Relaxed surfaces of BaSr3In6Ga2Ge15 (R3)

Miller indices refer to the conventional cell with roughly a = 15.8 Å, c = 19.3 Å. A slab's termination, or an adsorbate's site, needn't be the most stable one. Unless it was free, the lattice is the bulk crystal's, which may come from another functional.

A (10-11) slab (2 Ba, 4 Ga, 30 Ge, 12 In and 6 Sr atoms), relaxed in r2SCAN with the first 20 atoms held:
54
Lattice="11.1689 0 0 -0.0477 11.1688 0 0 0 26.2995" pbc="T T F"
Ge 8.838 5.519 11.28
Ge 2.117 5.481 11.404
Ge 8.27 0.132 12.467
Sr 10.249 8.571 12.517
Ge 4.296 2.136 12.575
Ga 6.858 2.204 12.629
Ba 5.522 5.545 12.645
Ge 4.143 8.856 12.613
In 6.798 9.039 12.559
In 2.72 11.047 12.569
Sr 0.789 2.662 12.795
In 9.01 5.455 13.935
Ga 2.175 5.524 13.967
Ge 3.548 3.478 14.562
Ge 3.366 7.615 14.619
In 9.72 0.027 14.729
Ge 7.497 3.398 14.722
Ge 7.593 7.626 14.734
Ge 1.196 10.995 14.738
Ge 0.097 5.357 15.369
Ge 0.185 3.563 7.761
Ge 10.797 7.66 8.097
Sr 2.568 5.599 8.155
Ge 8.896 9.12 8.907
Ge 5.435 4.037 9.014
In 9.529 2.407 9.197
Ga 1.626 2.324 9.315
In 1.49 8.967 9.365
Ga 5.588 6.511 9.548
Sr 6.757 0.485 9.778
In 10.983 5.495 9.797
Ge 7.648 7.578 10.436
Ge 9.765 11.095 10.404
Ge 1.143 0.2 10.485
Ge 7.42 3.579 10.524
Ge 3.493 3.466 10.589
Ge 3.475 7.514 10.602
Sr 5.127 0.288 15.069
Ge 5.47 4.127 16.048
Ge 2.182 9.189 16.084
In 1.993 2.07 16.197
In 5.392 6.939 16.202
Ge 9.041 2.163 16.259
Ge 8.885 9.067 16.27
In -0.002 7.733 16.485
Ge 11.025 3.541 17.109
Sr 8.353 5.299 17.173
Ge 3.79 10.009 17.792
Ba 11.098 0.117 18.03
In 7.206 10.247 18.05
In 5.587 2.283 18.05
Ge 3.268 1.102 18.404
Ge 8.055 1.572 18.543
Ge 5.391 8.376 18.519

A (10-11) slab (2 Ba, 4 Ga, 30 Ge, 12 In and 6 Sr atoms), relaxed in r2SCAN with the first 26 atoms held:
54
Lattice="11.1689 0 0 -0.0477 11.1688 0 0 0 28.8306" pbc="T T F"
Ge 8.27 0.132 12.467
Sr 10.249 8.571 12.517
Ge 4.296 2.136 12.575
Ga 6.858 2.204 12.629
Ba 5.522 5.545 12.645
Ge 4.143 8.856 12.613
In 6.798 9.039 12.559
In 2.72 11.047 12.569
Sr 0.789 2.662 12.795
In 9.01 5.455 13.935
Ga 2.175 5.524 13.967
Ge 3.548 3.478 14.562
Ge 3.366 7.615 14.619
In 9.72 0.027 14.729
Ge 7.497 3.398 14.722
Ge 7.593 7.626 14.734
Ge 1.196 10.995 14.738
Ge 0.097 5.357 15.369
Sr 5.361 10.272 15.67
Ge 5.481 4.166 15.955
In 5.416 6.821 16.138
Ge 8.985 9.023 16.137
Ge 2.057 9.101 16.079
In 2.136 1.906 16.164
Ge 8.956 2.096 16.215
In -0.015 7.612 16.828
Ge 0.118 3.516 7.825
Ge 10.991 7.583 8.007
Sr 2.626 5.411 8.188
In 9.342 2.332 9.135
Ge 5.453 4.139 9.083
Ge 9.407 8.856 9.296
In 1.566 9.087 9.305
Ga 1.596 2.339 9.376
Ga 5.547 6.59 9.557
In 10.972 5.445 9.819
Ge 9.667 11.101 10.377
Ge 1.06 0.217 10.517
Ge 7.398 3.53 10.54
Ge 7.641 7.587 10.464
Ge 3.481 3.508 10.63
Ge 3.435 7.592 10.598
Ge 8.771 5.513 11.257
Ge 2.104 5.593 11.422
Ge 11.043 3.415 16.997
Sr 8.444 5.32 17.167
In 5.391 2.298 17.812
Ba 11.066 0.102 17.981
Ge 3.375 9.733 18.11
In 7.598 9.698 18.231
Ge 7.774 1.283 18.392
Ge 3.124 1.022 18.575
Ge 5.298 8.185 18.605
Sr 5.436 11.028 20.09

A (10-11) slab (2 Ba, 4 Ga, 30 Ge, 12 In and 6 Sr atoms), relaxed in r2SCAN with the first 26 atoms held:
54
Lattice="11.1689 0 0 -0.0477 11.1688 0 0 0 28.8306" pbc="T T F"
Ge 8.27 0.132 12.467
Sr 10.249 8.571 12.517
Ge 4.296 2.136 12.575
Ga 6.858 2.204 12.629
Ba 5.522 5.545 12.645
Ge 4.143 8.856 12.613
In 6.798 9.039 12.559
In 2.72 11.047 12.569
Sr 0.789 2.662 12.795
In 9.01 5.455 13.935
Ga 2.175 5.524 13.967
Ge 3.548 3.478 14.562
Ge 3.366 7.615 14.619
In 9.72 0.027 14.729
Ge 7.497 3.398 14.722
Ge 7.593 7.626 14.734
Ge 1.196 10.995 14.738
Ge 0.097 5.357 15.369
Sr 5.361 10.272 15.67
Ge 5.481 4.166 15.955
In 5.416 6.821 16.138
Ge 8.985 9.023 16.137
Ge 2.057 9.101 16.079
In 2.136 1.906 16.164
Ge 8.956 2.096 16.215
In -0.015 7.612 16.828
Ge 0.117 3.523 7.814
Ge 11.008 7.596 7.991
Sr 2.637 5.401 8.183
In 9.344 2.34 9.133
Ge 5.458 4.121 9.061
Ge 9.427 8.847 9.299
In 1.577 9.08 9.321
Ga 1.594 2.346 9.371
Ga 5.567 6.566 9.547
In 10.974 5.456 9.813
Ge 9.665 11.103 10.369
Ge 1.055 0.226 10.515
Ge 7.398 3.534 10.54
Ge 7.645 7.589 10.461
Ge 3.485 3.509 10.626
Ge 3.46 7.581 10.593
Ge 8.774 5.517 11.254
Ge 2.107 5.597 11.414
Ge 11.045 3.411 16.988
Sr 8.438 5.316 17.166
In 5.359 2.289 17.792
Ba 11.064 0.11 17.988
Ge 3.297 9.685 18.184
In 7.553 9.693 18.196
Ge 7.747 1.263 18.363
Ge 3.116 1.016 18.557
Ge 5.299 8.156 18.618
Sr 5.406 11.015 20.075

A (01-12) slab (4 Ba, 8 Ga, 60 Ge, 24 In and 12 Sr atoms), relaxed in r2SCAN with the first 50 atoms held:
108
Lattice="11.1689 0 0 0 15.8289 0 0 0 31.4383" pbc="T T F"
Ga 5.514 11.219 12.312
Ge 2.117 8.744 12.812
Ge 8.838 8.859 12.751
In 7.612 14.783 12.8
Ge 3.323 14.852 12.768
Ge 3.548 5.097 13.637
Ge 7.6 10.829 13.621
Ba 11.092 0 13.716
In 2.136 2.852 13.662
Ge 7.497 4.927 13.694
Ba 5.522 7.914 13.736
Ge 3.463 10.672 13.696
Ge 9.092 12.782 13.737
Ge 8.956 2.951 13.832
In 1.897 12.807 13.83
Ge 3.373 0.684 14.639
Ge 7.61 1.004 14.559
In 9.01 6.94 14.587
Ga 2.175 6.966 14.658
Ge 5.481 4.601 15.109
Ge 11.101 3.37 15.15
Ge 0.097 5.858 15.534
In 5.435 2.047 15.658
Sr 10.249 10.149 15.781
Ge 4.143 10.283 16.05
In 6.798 10.45 16.141
Ge 9.716 13.436 16.123
Sr 5.657 14.51 16.235
Ge 1.044 13.502 16.276
Ga 1.956 0 16.609
Ge 3.366 7.987 16.596
In 9.023 0.169 16.67
Ge 7.593 7.914 16.685
Ge 0.075 1.643 16.956
Sr 8.527 4.465 16.99
In 5.416 6.354 17.112
In 2.72 11.866 17.565
Ge 8.223 12.118 17.672
In 11.154 6.427 18.159
Ge 5.425 1.538 18.336
Sr 2.611 3.469 18.375
Ge 3.413 0 18.683
Ge 8.985 7.914 18.665
Ge 2.057 8.01 18.679
Ge 7.409 0.06 18.771
Ge 1.196 10.299 19.065
Sr 5.361 9.129 19.215
In 9.672 10.448 19.2
Ge 4.249 13.462 19.162
Ga 6.811 13.473 19.248
Ge 9.527 5.399 7.749
Ge 4.52 2.816 8.273
Ge 8.478 15.556 8.251
Sr 10.731 2.472 8.364
Sr 6.043 5.882 8.522
In 7.127 2.128 8.552
Ge 0.608 5.834 8.911
In 9.452 7.888 8.895
Ge 11.148 10.004 8.916
Ge 4.201 0.675 9.245
Ga 1.509 8.048 9.2
In 6.23 14.755 9.509
In 2.602 4.159 9.617
Ge 8.394 4.252 9.808
Ge 5.497 9.551 10.24
In 0.132 14.224 10.152
Sr 8.413 11.394 10.406
Sr 2.639 11.375 10.532
Ge 2.269 0.134 10.725
Ge 9.131 15.789 10.704
Ge 3.506 8 10.786
Ge 7.439 8.023 10.812
Ge 1.275 2.372 11.145
Ge 4.278 5.613 11.265
In 9.694 2.497 11.381
Ga 6.903 5.585 11.414
In 11.089 9.724 11.652
Ge 5.368 13.665 11.836
Sr 5.27 2.368 12.135
Sr 0.388 5.6 12.158
Ge 10.993 12.396 12.208
Sr 0.575 13.542 19.485
In 11.004 1.913 19.647
Ge 5.345 5.781 19.749
Ge 11.138 4.551 20.084
Ga 5.266 3.297 20.277
Ge 2.115 0.888 20.647
Ge 8.782 0.915 20.622
Ge 3.348 7.074 20.654
In 7.51 7.117 20.829
Ge 8.906 4.9 20.936
Ge 7.598 2.99 21.012
In 2.176 10.717 21.548
Ge 3.593 12.961 21.527
In 2.209 4.808 21.552
Ba 11.039 7.939 21.562
Ge 7.258 12.766 21.601
Ba 5.5 15.79 21.648
Ge 8.862 10.869 21.731
Ge 3.501 2.572 21.971
Ga 1.999 14.73 22.148
In 9.009 14.659 22.262
Ge 3.421 8.616 22.576
Ge 11.033 11.725 22.556
Ge 7.976 8.828 22.895
In 5.649 10.074 22.975
Ge 5.415 12.741 23.283
Ge 0.05 13.959 23.368

A (01-12) slab (4 Ba, 8 Ga, 60 Ge, 24 In and 12 Sr atoms), relaxed in r2SCAN with the first 50 atoms held:
108
Lattice="11.1689 0 0 0 15.8289 0 0 0 31.4383" pbc="T T F"
Ga 5.514 11.219 12.312
Ge 2.117 8.744 12.812
Ge 8.838 8.859 12.751
In 7.612 14.783 12.8
Ge 3.323 14.852 12.768
Ge 3.548 5.097 13.637
Ge 7.6 10.829 13.621
Ba 11.092 0 13.716
In 2.136 2.852 13.662
Ge 7.497 4.927 13.694
Ba 5.522 7.914 13.736
Ge 3.463 10.672 13.696
Ge 9.092 12.782 13.737
Ge 8.956 2.951 13.832
In 1.897 12.807 13.83
Ge 3.373 0.684 14.639
Ge 7.61 1.004 14.559
In 9.01 6.94 14.587
Ga 2.175 6.966 14.658
Ge 5.481 4.601 15.109
Ge 11.101 3.37 15.15
Ge 0.097 5.858 15.534
In 5.435 2.047 15.658
Sr 10.249 10.149 15.781
Ge 4.143 10.283 16.05
In 6.798 10.45 16.141
Ge 9.716 13.436 16.123
Sr 5.657 14.51 16.235
Ge 1.044 13.502 16.276
Ga 1.956 0 16.609
Ge 3.366 7.987 16.596
In 9.023 0.169 16.67
Ge 7.593 7.914 16.685
Ge 0.075 1.643 16.956
Sr 8.527 4.465 16.99
In 5.416 6.354 17.112
In 2.72 11.866 17.565
Ge 8.223 12.118 17.672
In 11.154 6.427 18.159
Ge 5.425 1.538 18.336
Sr 2.611 3.469 18.375
Ge 3.413 0 18.683
Ge 8.985 7.914 18.665
Ge 2.057 8.01 18.679
Ge 7.409 0.06 18.771
Ge 1.196 10.299 19.065
Sr 5.361 9.129 19.215
In 9.672 10.448 19.2
Ge 4.249 13.462 19.162
Ga 6.811 13.473 19.248
Ge 9.538 5.391 7.756
Ge 4.526 2.802 8.275
Ge 8.487 15.537 8.255
Sr 10.744 2.456 8.368
Sr 6.059 5.842 8.511
In 7.135 2.108 8.569
Ge 0.646 5.827 8.853
In 9.455 7.877 8.906
Ge 11.141 9.995 8.928
Ge 4.193 0.652 9.226
Ga 1.503 8.046 9.21
In 6.228 14.74 9.504
In 2.614 4.154 9.617
Ge 8.404 4.245 9.815
In 0.139 14.218 10.131
Ge 5.501 9.552 10.243
Sr 8.416 11.399 10.402
Sr 2.634 11.366 10.525
Ge 2.273 0.137 10.727
Ge 9.137 15.783 10.707
Ge 3.509 8.001 10.786
Ge 7.438 8.016 10.813
Ge 1.284 2.375 11.149
Ge 4.28 5.614 11.266
In 9.704 2.493 11.386
Ga 6.9 5.577 11.414
In 11.087 9.734 11.666
Ge 5.37 13.667 11.843
Sr 5.225 2.323 12.129
Sr 0.392 5.621 12.134
Ge 10.995 12.409 12.21
Sr 0.547 13.54 19.477
In 11.004 1.916 19.648
Ge 5.334 5.78 19.75
Ge 11.143 4.555 20.088
Ga 5.274 3.291 20.279
Ge 2.11 0.887 20.644
Ge 8.778 0.923 20.62
Ge 3.347 7.083 20.66
Ge 8.858 4.867 20.799
In 7.504 7.106 20.824
Ge 7.574 2.966 21.126
In 2.172 10.723 21.548
Ge 3.588 12.967 21.523
In 2.207 4.807 21.557
Ba 11.038 7.938 21.554
Ge 7.254 12.756 21.6
Ba 5.494 15.796 21.641
Ge 8.864 10.862 21.734
Ge 3.502 2.571 21.963
Ga 1.985 14.728 22.136
In 9.007 14.66 22.242
Ge 3.413 8.617 22.585
Ge 11.032 11.708 22.565
Ge 7.963 8.819 22.875
In 5.641 10.072 22.983
Ge 5.409 12.74 23.282
Ge 0.037 13.947 23.357

A (02-21) slab (4 Ba, 8 Ga, 60 Ge, 24 In and 12 Sr atoms), relaxed in r2SCAN with the first 41 atoms held:
108
Lattice="15.7615 0 0 -7.8132 13.6886 0 0 0 28.203" pbc="T T F"
Ba -7.801 13.681 11.673
In 8.009 4.697 12.042
In -2.362 8.803 12.025
Ge 0.89 11.393 12.064
Ge 1.46 7.174 12.154
Sr 9.976 8.522 12.59
Ge 5.103 12.082 12.733
Sr 10.391 0.633 12.836
Ge -0.075 3.233 12.831
Ge 6.955 10.434 12.816
In 3.388 0.965 12.897
Ge 13.327 2.373 12.887
Ge -4.865 11.977 12.881
Ge 5.997 1.379 13.322
In 11.739 4.551 13.299
In 5.914 8.085 13.291
Sr 4.669 4.915 13.633
In 2.993 10.712 13.569
Ge -2.513 6.693 13.702
Ge 3.265 8.046 13.652
Ge -2.893 10.832 13.692
In -0.868 12.586 13.731
In -0.041 5.682 13.846
Ga 13.397 0.276 14.36
Ge 1.386 1.934 14.357
In 8.79 11.395 14.488
Ge 7.866 4.654 14.69
Ba 0.026 9.137 14.893
Ge -0.042 0.109 15.252
Ga 6.469 2.671 15.425
Ge 10.215 4.313 15.409
Ge 6.99 6.871 15.482
Ge -2.905 7.315 16.066
Ga 2.907 7.464 16.079
Ge 2.441 11.631 16.059
In -3.413 9.924 16.159
Ge 0.059 12.53 16.223
Sr -4.565 13.208 16.236
Ge 0.929 5.922 16.333
Ge 3.999 13.604 16.276
In 1.934 3.447 16.417
Ge 1.524 10.951 7.56
In 0.492 6.508 7.748
Ge 0.056 0.146 8.334
Ba 7.808 4.463 8.664
Ge 0.277 9.368 8.747
Ge -0.881 2.39 8.809
Ge -5.49 13.481 8.96
Ga -1.65 7.787 9.131
Ge 5.131 2.552 9.245
Ga 6.584 11.984 9.159
Ge 7.869 7.898 9.591
Ge -3.826 8.955 9.681
In 1.869 12.479 9.738
Ge 10.219 7.185 9.79
In 4.348 5.068 9.928
Ge 8.825 1.337 9.995
Ga 10.763 2.721 10.154
Ge 1.812 5.68 10.168
Ge 2.981 1.777 10.297
In -5.354 11.133 10.254
Ge 12.985 1.635 10.4
Ga 0.952 3.269 10.424
Sr 3.33 9.17 10.384
Ge 7.855 10.232 10.419
Ge 4.6 12.845 10.38
Sr -1.899 4.874 10.527
Sr -2.322 13.167 10.543
Ge 10.432 5.047 10.943
Ge 6.307 6.62 11.059
Ge 6.864 2.384 11.166
Ge 0.166 9.18 11.264
Sr -1.55 3.112 16.098
Sr 5.807 9.803 16.347
Ge 9.706 10.22 16.766
In 10.305 2.106 16.894
Ge 4.622 3.695 16.862
Ge 4.954 6.248 16.887
Ge 10.734 6.277 16.883
Ge 7.671 1.2 17.051
Ga 8.751 7.903 17.077
Ge -1.214 6.202 17.534
Ge 2.597 9.567 17.47
Ge 0.036 0.186 17.744
Ge -1.204 10.872 17.662
Ba 7.77 4.72 18.264
In 5.491 13.306 18.542
Ge 0.804 2.385 18.637
Ge -6.523 11.859 18.654
In 0.306 8.787 18.768
Sr 1.968 13.128 19.033
Ge 12.39 2.169 19.11
Sr 2.52 5.328 19.142
Ge 7.329 8.226 19.128
In -2.294 12.824 19.11
Ge 5.033 3.049 19.331
In 11.668 5.116 19.269
Ge 5.258 6.973 19.335
Sr -3.439 9.196 19.311
Ge 6.935 1.363 19.426
In -1.221 4.075 19.538
Ge 10.128 2.756 19.645
In 4.263 9.511 19.558
In 3.007 1.309 19.79
Ge -1.221 6.83 20.017
In 7.228 10.736 20.02
Ge -4.673 12.363 20.235
Ge 4.901 11.812 20.771

A (02-21) slab (4 Ba, 8 Ga, 60 Ge, 24 In and 12 Sr atoms), relaxed in r2SCAN with the first 41 atoms held:
108
Lattice="15.7615 0 0 -7.8132 13.6886 0 0 0 28.203" pbc="T T F"
Ba -7.801 13.681 11.673
In 8.009 4.697 12.042
In -2.362 8.803 12.025
Ge 0.89 11.393 12.064
Ge 1.46 7.174 12.154
Sr 9.976 8.522 12.59
Ge 5.103 12.082 12.733
Sr 10.391 0.633 12.836
Ge -0.075 3.233 12.831
Ge 6.955 10.434 12.816
In 3.388 0.965 12.897
Ge 13.327 2.373 12.887
Ge -4.865 11.977 12.881
Ge 5.997 1.379 13.322
In 11.739 4.551 13.299
In 5.914 8.085 13.291
Sr 4.669 4.915 13.633
In 2.993 10.712 13.569
Ge -2.513 6.693 13.702
Ge 3.265 8.046 13.652
Ge -2.893 10.832 13.692
In -0.868 12.586 13.731
In -0.041 5.682 13.846
Ga 13.397 0.276 14.36
Ge 1.386 1.934 14.357
In 8.79 11.395 14.488
Ge 7.866 4.654 14.69
Ba 0.026 9.137 14.893
Ge -0.042 0.109 15.252
Ga 6.469 2.671 15.425
Ge 10.215 4.313 15.409
Ge 6.99 6.871 15.482
Ge -2.905 7.315 16.066
Ga 2.907 7.464 16.079
Ge 2.441 11.631 16.059
In -3.413 9.924 16.159
Ge 0.059 12.53 16.223
Sr -4.565 13.208 16.236
Ge 0.929 5.922 16.333
Ge 3.999 13.604 16.276
In 1.934 3.447 16.417
Ge 1.521 10.96 7.556
In 0.488 6.527 7.759
Ge 0.055 0.14 8.352
Ba 7.811 4.473 8.664
Ge -0.878 2.384 8.818
Ge 0.276 9.38 8.751
Ge -5.474 13.484 8.937
Ga -1.659 7.799 9.141
Ga 6.575 11.978 9.16
Ge 5.131 2.557 9.252
Ge 7.847 7.904 9.562
Ge -3.838 8.961 9.689
In 1.868 12.483 9.738
Ge 10.205 7.188 9.776
In 4.347 5.07 9.936
Ge 8.825 1.34 9.999
Ga 10.759 2.731 10.163
Ge 1.809 5.681 10.169
In -5.364 11.144 10.25
Ge 2.98 1.774 10.295
Ge 12.979 1.636 10.4
Ga 0.954 3.27 10.426
Sr 3.323 9.179 10.376
Ge 7.85 10.23 10.418
Ge 4.597 12.845 10.381
Sr -1.908 4.877 10.526
Sr -2.325 13.166 10.534
Ge 10.431 5.059 10.946
Ge 6.307 6.622 11.059
Ge 6.863 2.384 11.168
Ge 0.166 9.18 11.268
Sr -1.555 3.119 16.08
Sr 5.792 9.783 16.362
Ge 9.71 10.222 16.768
In 10.319 2.116 16.903
Ge 4.624 3.693 16.864
Ge 4.958 6.251 16.889
Ge 10.728 6.288 16.865
Ge 7.681 1.205 17.054
Ga 8.746 7.906 17.08
Ge -1.208 6.222 17.524
Ge 2.556 9.552 17.478
Ge 0.04 0.189 17.744
Ge -1.236 10.887 17.658
Ba 7.77 4.718 18.276
In 5.492 13.341 18.542
Ge 0.819 2.381 18.633
Ge -6.515 11.867 18.659
In 0.213 8.769 18.763
Sr 1.981 13.167 19.047
Ge 12.436 2.232 19.081
Sr 2.602 5.275 19.136
In -2.313 12.827 19.127
Ge 7.356 8.221 19.152
Ge 5.048 3.04 19.339
In 11.651 5.184 19.265
Ge 5.269 6.99 19.338
Sr -3.558 9.285 19.329
Ge 6.933 1.35 19.425
In -1.193 4.07 19.509
In 4.24 9.515 19.553
Ge 10.177 2.807 19.663
In 3.01 1.317 19.801
Ge -1.381 6.786 20.024
In 7.216 10.74 19.991
Ge -4.69 12.38 20.28
Ge 4.899 11.823 20.75

A (3-2-12) slab (6 Ba, 12 Ga, 90 Ge, 36 In and 18 Sr atoms), relaxed in r2SCAN with the first 56 atoms held:
162
Lattice="15.7615 0 0 0.0676 19.3725 0 0 0 29.0911" pbc="T T F"
Sr 13.305 2.337 12.065
In 10.223 0.44 12.463
Ge 5.3 10.249 12.551
Ge 11.812 17.623 12.673
Sr 3.248 17.236 12.768
Ba 7.826 3.256 12.87
Ge 7.738 6.697 12.882
In 3.791 8.096 12.884
Ba 7.84 12.95 12.859
Ge 7.765 19.049 12.888
In 7.772 9.344 13.022
Ge 7.872 16.593 12.981
Sr 12.482 8.55 13.078
Ge 10.255 15.691 13.126
Ge 5.378 5.905 13.222
In 11.202 4.58 13.701
Sr 2.443 4.247 13.754
In 4.401 14.115 13.789
Ge 0.755 1.229 14.002
Ge 13.81 5.113 13.964
Ge 0.087 18.237 13.976
Ge 15.679 8.656 14.161
Ge 14.803 11.011 14.169
Ge 1.775 14.524 14.195
Ge 4.968 2.101 14.403
Ga 10.72 11.769 14.534
Ge 10.761 2.051 14.577
Ge 4.908 11.624 14.572
Ge 6.308 15.783 14.722
Ge 9.199 5.981 14.754
Sr 13.807 14.214 14.796
In 13.332 18.147 14.828
Ge 6.82 0.576 15.031
Ge 2.267 8.574 14.953
Ge 10.392 14.196 15.129
In 14.758 2.909 15.176
Ga 5.449 4.419 15.309
Ge 8.742 10.4 15.288
Ga 0.887 12.424 15.25
Ga 14.282 7.032 15.515
Ge 1.393 16.654 15.493
Sr 9.909 18.07 15.455
In 2.858 1.089 15.648
Ge 2.817 10.896 15.644
Ge 12.734 1.242 15.724
Ge 12.785 10.921 15.734
Ge 7.771 4.559 16.206
In 9.748 8.094 16.192
Ge 6.87 11.792 16.195
In 7.942 14.281 16.214
In 8.655 2.039 16.287
In 5.846 17.891 16.261
Ge 12.426 8.506 16.49
Sr 5.425 8.804 16.628
Ge 3.198 17.976 16.615
In 2.342 6.907 17.026
Ge 13.381 4.066 7.661
Ge 15.229 12.614 7.945
Ge 4.034 10.723 7.975
Ge 0.339 19.354 8.005
In 2.201 12.692 8.141
In 12.132 1.8 8.404
Ba 15.7 16.112 8.396
Ba 15.542 6.53 8.51
In 15.41 2.515 8.657
Ge 2.152 9.44 8.861
Sr 12.108 11.875 8.928
Sr 3.868 1.126 8.988
Ge 6.207 18.113 9.061
Ge 15.783 10.527 9.164
Ge 13.811 0.028 9.369
Ge 9.3 8.21 9.359
In 3.758 17.096 9.355
In 11.811 7.566 9.482
Ge 8.771 14.137 9.519
Ge 12.787 15.133 9.523
Ge 6.93 4.577 9.582
Ge 8.076 11.899 9.615
Ge 7.648 2.28 9.72
Ge 12.758 5.06 9.883
Ge 2.834 14.667 9.908
Sr 10.079 17.078 9.939
Ge 13.94 9.191 10.126
In 5.463 11.58 10.109
Ge 10.086 2.021 10.2
Sr 6.029 7.769 10.204
Ge 1.579 18.691 10.178
Ge 14.644 13.552 10.285
Ga 2.737 5.302 10.365
In 6.772 15.829 10.487
Ge 2.4 7.731 10.6
Ga 8.832 6.023 10.664
Ge 0.794 3.879 10.777
Ga 13.444 17.307 10.766
Ge 9.372 10.223 10.927
Ga 6.307 0.47 10.956
Ge 10.68 4.339 11.023
Ge 4.924 4.416 11.136
Ge 4.856 14.034 11.127
In 10.928 14.046 11.142
Ge 14.646 5.327 11.594
In 1.823 1.53 11.653
In 15.704 7.811 11.665
In 13.856 11.436 11.73
In 0.821 14.827 11.687
Ge 15.8 17.374 11.665
Sr 2.38 11.455 11.803
Ge 4.523 2.036 11.952
Ge 11.169 11.54 12.089
Sr 4.006 14.853 17.131
Ge 13.318 16.702 17.133
Ge 3.775 4.653 17.165
Ba 15.76 9.695 17.31
Ba 15.605 0.007 17.351
Sr 10.771 4.387 17.42
Ge 15.671 3.654 17.545
Ge 15.521 6.16 17.508
Ge 15.692 13.126 17.494
In 11.557 14.642 17.468
In 0.058 15.776 17.561
Ge 2.267 2.716 17.699
Ge 13.312 12.402 17.717
Sr 10.304 10.979 18.061
In 12.292 1.287 18.397
In 3.317 11.032 18.398
Ge 7.757 5.401 18.53
Ge 8.306 7.846 18.477
Ge 5.997 11.438 18.608
Ge 8.093 15.104 18.749
Ge 7.101 17.404 18.687
Ge 9.617 1.733 18.784
Sr 6.132 1.219 18.977
Ge 12.745 8.608 19.018
Ga 2.861 18.411 19.139
Ge 2.948 8.43 19.209
Ge 13.017 18.184 19.183
In 5.225 5.639 19.262
Ge 10.784 17.166 19.345
Ga 9.051 18.796 19.307
Ge 14.418 2.682 19.443
Ge 1.198 12.322 19.504
Ga 13.665 10.854 19.643
Ga 6.335 13.665 19.601
Ge 14.541 6.947 19.679
Ge 0.871 16.966 19.844
Ge 4.927 17.168 19.841
Ge 2.864 1.528 19.869
Sr 1.752 5.041 19.852
In 10.518 7.296 19.89
Ge 10.314 14.78 19.856
In 6.336 9.002 20.008
Sr 13.699 15.094 20.085
Ge 8.626 3.639 20.198
In 13.041 4.751 20.227
In 1.996 14.672 20.425
In 0.599 8.788 20.623
Ge 4.57 14.957 20.603
In 0.322 0.977 20.725
Ge 10.588 4.96 21.074
Ge 4.338 7.461 21.083
Ge 14.747 18.015 21.093
Ge 15.496 11.242 21.239
